Relaxed structures: I4/mmm MoSi2(101) on P63/mmc YSF(10-10)

10 cells of MoSi2(101) on 2 of YSF(10-10), with [10-1] along [1-210]; the film is strained by +4.5% and −4.7% in the plane and −0.2% along its normal. The learned potential PET-MAD placed the film on the substrate, for up to three pairs of terminations. DFT then relaxed up to 6 Å on each side of the interface, with the rest of the substrate held and the rest of the film rigid, and the same atoms of each slab alone.

The interface (48 F, 40 Mo, 48 S, 80 Si and 48 Y atoms), relaxed in r2SCAN+rVV10:
264
Lattice="8.0533 0 0 0 16.708 0 0 0 46.08" pbc="T T F"
F 2.008 4.375 6.506
F 6.035 4.375 6.506
S 0.001 1.467 7.062
S 4.028 1.467 7.062
Y 4.019 4.144 7.416
Y 8.046 4.144 7.416
S 0.004 6.968 7.366
S 4.03 6.968 7.366
Y 2.014 0.692 8.585
Y 6.04 0.692 8.585
Y 2.016 8.198 8.565
Y 6.042 8.198 8.565
F 2.014 12.564 8.615
F 6.04 12.564 8.615
F 2.017 3.252 8.766
F 6.043 3.252 8.766
S 0.004 15.524 9.491
S 4.031 15.524 9.491
F 0.003 4.552 9.58
F 4.029 4.552 9.58
S 0 9.873 9.591
S 4.027 9.873 9.591
Y -0.001 12.713 9.748
Y 4.026 12.713 9.748
Y 2.012 4.185 10.87
Y 6.039 4.185 10.87
S 2.015 6.934 10.909
S 6.042 6.934 10.909
F 2.017 13.079 10.961
F 6.044 13.079 10.961
S 2.013 1.499 11.137
S 6.04 1.499 11.137
F 4.025 4.122 11.942
F 8.052 4.122 11.942
Y 0.002 8.441 11.982
Y 4.029 8.441 11.982
F 0.002 12.199 11.956
F 4.029 12.199 11.956
Y 0.001 16.642 11.995
Y 4.027 16.642 11.995
F 2.013 4.177 13.177
F 6.04 4.177 13.177
S 2.013 9.796 13.177
S 6.04 9.796 13.177
Y 2.013 12.531 13.177
Y 6.04 12.531 13.177
S 2.013 15.266 13.177
S 6.04 15.266 13.177
S 0 1.442 14.34
S 4.027 1.442 14.34
Y 0 4.177 14.34
Y 4.027 4.177 14.34
S 0 6.912 14.34
S 4.027 6.912 14.34
F 0 12.531 14.34
F 4.027 12.531 14.34
Y 2.013 0 15.502
Y 6.04 0 15.502
F 2.013 4.177 15.502
F 6.04 4.177 15.502
Y 2.013 8.354 15.502
Y 6.04 8.354 15.502
F 2.013 12.531 15.502
F 6.04 12.531 15.502
F 0 4.177 16.665
F 4.027 4.177 16.665
S 0 9.796 16.665
S 4.027 9.796 16.665
Y 0 12.531 16.665
Y 4.027 12.531 16.665
S 0 15.266 16.665
S 4.027 15.266 16.665
S 2.013 1.442 17.827
S 6.04 1.442 17.827
Y 2.013 4.177 17.827
Y 6.04 4.177 17.827
S 2.013 6.912 17.827
S 6.04 6.912 17.827
F 2.013 12.531 17.827
F 6.04 12.531 17.827
Y 0 0 18.989
Y 4.027 0 18.989
F 0 4.177 18.989
F 4.027 4.177 18.989
Y 0 8.354 18.989
Y 4.027 8.354 18.989
F 0 12.531 18.989
F 4.027 12.531 18.989
F 2.013 4.177 20.152
F 6.04 4.177 20.152
S 2.013 9.796 20.152
S 6.04 9.796 20.152
Y 2.013 12.531 20.152
Y 6.04 12.531 20.152
S 2.013 15.266 20.152
S 6.04 15.266 20.152
S 0 1.442 21.314
S 4.027 1.442 21.314
Y 0 4.177 21.314
Y 4.027 4.177 21.314
S 0 6.912 21.314
S 4.027 6.912 21.314
F 0 12.531 21.314
F 4.027 12.531 21.314
F 6.028 3.841 22.489
F 1.972 3.992 22.485
Y 6.01 8.406 22.519
F 6.055 12.344 22.479
F 2.028 12.782 22.477
Y 1.986 16.682 22.514
Y 6.071 -0.001 22.558
Y 2.044 8.394 22.561
F 3.993 4.391 23.609
F 7.999 4.525 23.624
S 0.018 9.794 23.631
S 4.032 9.801 23.625
Y 4.058 12.478 23.574
Y 0.032 12.633 23.574
S 4.05 15.306 23.642
S 0.005 15.311 23.66
Y 5.992 4.185 24.642
Y 1.948 4.251 24.651
F 2.058 12.221 24.751
F 6.087 12.878 24.755
S 2.018 1.592 24.862
S 6.007 6.832 24.871
S 5.787 1.489 25.023
S 1.779 6.942 25.024
F 7.929 3.733 25.896
F 3.851 4.624 25.975
Y 7.785 8.573 26.127
F 4.201 12.067 26.127
F 0.175 13.026 26.131
Y 3.762 16.533 26.13
F 6.995 10.611 26.178
F 2.977 14.487 26.182
Y 7.933 1.625 26.633
Y 3.89 6.745 26.662
Y 6.237 12.475 26.936
Y 2.213 12.624 26.934
S 5.477 8.664 27.617
S 1.696 9.962 27.558
S 5.724 15.136 27.557
S 1.449 16.417 27.611
Si 4.297 1.749 29.034
Si 0.271 6.631 29.032
Si 0.243 3.405 29.068
Si 4.272 4.971 29.082
Si 0.162 10.107 29.122
Si 4.189 14.983 29.122
Si 4.28 11.72 29.234
Si 0.253 13.369 29.234
Si 0.129 0.002 29.255
Si 4.157 8.382 29.26
Mo 6.623 8.385 29.94
Mo 2.596 16.704 29.938
Mo 6.612 1.709 29.978
Mo 2.587 3.347 29.979
Mo 6.615 5.033 29.979
Mo 2.587 6.672 29.979
Mo 2.573 10.061 30.012
Mo 6.6 15.03 30.011
Mo 6.592 11.73 30.051
Mo 2.566 13.36 30.05
Si 4.912 0.035 30.908
Si 0.899 1.716 30.921
Si 4.92 3.358 30.923
Si 0.893 5.02 30.92
Si 4.928 6.666 30.923
Si 0.885 8.346 30.908
Si 4.92 10.032 30.983
Si 0.876 11.698 30.998
Si 4.902 13.392 30.997
Si 0.893 15.058 30.981
Si 7.209 0.026 31.904
Si 3.197 1.686 31.856
Si 7.222 3.365 31.87
Si 3.195 5.015 31.87
Si 7.225 6.694 31.856
Si 3.183 8.355 31.905
Si 7.219 10.013 31.901
Si 3.19 11.703 31.929
Si 7.217 13.387 31.928
Si 3.192 15.076 31.901
Mo 1.488 0.021 32.899
Mo 5.512 1.684 32.901
Mo 1.486 3.354 32.907
Mo 5.513 5.027 32.908
Mo 1.486 6.697 32.901
Mo 5.515 8.361 32.9
Mo 1.484 10.03 32.909
Mo 5.512 11.704 32.932
Mo 1.485 13.386 32.932
Mo 5.511 15.06 32.909
Si 3.806 0.025 33.892
Si 7.833 1.693 33.89
Si 3.807 3.356 33.888
Si 7.834 5.024 33.887
Si 3.807 6.687 33.891
Si 7.833 8.356 33.892
Si 3.807 10.027 33.905
Si 7.834 11.703 33.907
Si 3.808 13.386 33.907
Si 7.833 15.062 33.905
Si 6.105 0.015 34.87
Si 2.079 1.685 34.87
Si 6.105 3.356 34.87
Si 2.079 5.027 34.87
Si 6.105 6.698 34.87
Si 2.079 8.369 34.87
Si 6.105 10.04 34.87
Si 2.079 11.71 34.87
Si 6.105 13.381 34.87
Si 2.079 15.052 34.87
Mo 0.361 0.012 35.832
Mo 4.388 1.683 35.832
Mo 0.361 3.354 35.832
Mo 4.388 5.025 35.832
Mo 0.361 6.696 35.832
Mo 4.388 8.366 35.832
Mo 0.361 10.037 35.832
Mo 4.388 11.708 35.832
Mo 0.361 13.379 35.832
Mo 4.388 15.05 35.832
Si 2.682 0.015 36.866
Si 6.709 1.686 36.866
Si 2.682 3.356 36.866
Si 6.709 5.027 36.866
Si 2.682 6.698 36.866
Si 6.709 8.369 36.866
Si 2.682 10.04 36.866
Si 6.709 11.71 36.866
Si 2.682 13.381 36.866
Si 6.709 15.052 36.866
Si 4.993 0.012 37.83
Si 0.966 1.683 37.83
Si 4.993 3.354 37.83
Si 0.966 5.025 37.83
Si 4.993 6.696 37.83
Si 0.966 8.366 37.83
Si 4.993 10.037 37.83
Si 0.966 11.708 37.83
Si 4.993 13.379 37.83
Si 0.966 15.05 37.83
Mo 7.338 0.01 38.74
Mo 3.312 1.681 38.74
Mo 7.338 3.352 38.74
Mo 3.312 5.023 38.74
Mo 7.338 6.693 38.74
Mo 3.312 8.364 38.74
Mo 7.338 10.035 38.74
Mo 3.312 11.706 38.74
Mo 7.338 13.377 38.74
Mo 3.312 15.047 38.74
Si 1.634 0.012 39.613
Si 5.66 1.683 39.613
Si 1.634 3.353 39.613
Si 5.66 5.024 39.613
Si 1.634 6.695 39.613
Si 5.66 8.366 39.613
Si 1.634 10.037 39.613
Si 5.66 11.707 39.613
Si 1.634 13.378 39.613
Si 5.66 15.049 39.613

The strained slab of I4/mmm MoSi2(101) alone (40 Mo and 80 Si atoms), relaxed in r2SCAN+rVV10:
120
Lattice="8.0533 0 0 0 16.708 0 0 0 24" pbc="T T F"
Si 0.196 0.014 6.762
Si 4.222 1.685 6.762
Si 0.196 3.355 6.762
Si 4.222 5.026 6.762
Si 0.196 6.697 6.762
Si 4.222 8.368 6.762
Si 0.196 10.039 6.762
Si 4.222 11.709 6.762
Si 0.196 13.38 6.762
Si 4.222 15.051 6.762
Mo 2.559 0.014 7.635
Mo 6.586 1.685 7.635
Mo 2.559 3.355 7.635
Mo 6.586 5.026 7.635
Mo 2.559 6.697 7.635
Mo 6.586 8.368 7.635
Mo 2.559 10.039 7.635
Mo 6.586 11.71 7.635
Mo 2.559 13.38 7.635
Mo 6.586 15.051 7.635
Si 4.909 0.014 8.552
Si 0.882 1.685 8.552
Si 4.909 3.355 8.552
Si 0.882 5.026 8.552
Si 4.909 6.697 8.552
Si 0.882 8.368 8.552
Si 4.909 10.039 8.552
Si 0.882 11.709 8.552
Si 4.909 13.38 8.552
Si 0.882 15.051 8.552
Si 7.216 0.014 9.5
Si 3.19 1.685 9.5
Si 7.216 3.355 9.5
Si 3.19 5.026 9.5
Si 7.216 6.697 9.5
Si 3.19 8.368 9.5
Si 7.216 10.039 9.5
Si 3.19 11.709 9.5
Si 7.216 13.38 9.5
Si 3.19 15.051 9.5
Mo 1.48 0.014 10.536
Mo 5.506 1.685 10.536
Mo 1.48 3.356 10.536
Mo 5.506 5.027 10.536
Mo 1.48 6.697 10.536
Mo 5.506 8.368 10.536
Mo 1.48 10.039 10.536
Mo 5.506 11.71 10.536
Mo 1.48 13.381 10.536
Mo 5.506 15.052 10.536
Si 3.801 0.014 11.509
Si 7.827 1.685 11.509
Si 3.801 3.356 11.509
Si 7.827 5.026 11.509
Si 3.801 6.697 11.509
Si 7.827 8.368 11.509
Si 3.801 10.039 11.509
Si 7.827 11.71 11.509
Si 3.801 13.38 11.509
Si 7.827 15.051 11.509
Si 6.098 0.015 12.484
Si 2.071 1.686 12.484
Si 6.098 3.357 12.484
Si 2.071 5.028 12.484
Si 6.098 6.698 12.484
Si 2.071 8.369 12.484
Si 6.098 10.04 12.484
Si 2.071 11.711 12.484
Si 6.098 13.382 12.484
Si 2.071 15.052 12.484
Mo 0.354 0.013 13.446
Mo 4.381 1.684 13.446
Mo 0.354 3.354 13.446
Mo 4.381 5.025 13.446
Mo 0.354 6.696 13.446
Mo 4.381 8.367 13.446
Mo 0.354 10.038 13.446
Mo 4.381 11.709 13.446
Mo 0.354 13.379 13.446
Mo 4.381 15.05 13.446
Si 2.675 0.015 14.48
Si 6.702 1.686 14.48
Si 2.675 3.357 14.48
Si 6.702 5.028 14.48
Si 2.675 6.699 14.48
Si 6.702 8.369 14.48
Si 2.675 10.04 14.48
Si 6.702 11.711 14.48
Si 2.675 13.382 14.48
Si 6.702 15.053 14.48
Si 4.985 0.013 15.444
Si 0.959 1.684 15.444
Si 4.985 3.354 15.444
Si 0.959 5.025 15.444
Si 4.985 6.696 15.444
Si 0.959 8.367 15.444
Si 4.985 10.038 15.444
Si 0.959 11.708 15.444
Si 4.985 13.379 15.444
Si 0.959 15.05 15.444
Mo 7.331 0.011 16.354
Mo 3.305 1.681 16.354
Mo 7.331 3.352 16.354
Mo 3.305 5.023 16.354
Mo 7.331 6.694 16.354
Mo 3.305 8.365 16.354
Mo 7.331 10.036 16.354
Mo 3.305 11.706 16.354
Mo 7.331 13.377 16.354
Mo 3.305 15.048 16.354
Si 1.627 0.012 17.227
Si 5.653 1.683 17.227
Si 1.627 3.354 17.227
Si 5.653 5.025 17.227
Si 1.627 6.696 17.227
Si 5.653 8.366 17.227
Si 1.627 10.037 17.227
Si 5.653 11.708 17.227
Si 1.627 13.379 17.227
Si 5.653 15.05 17.227
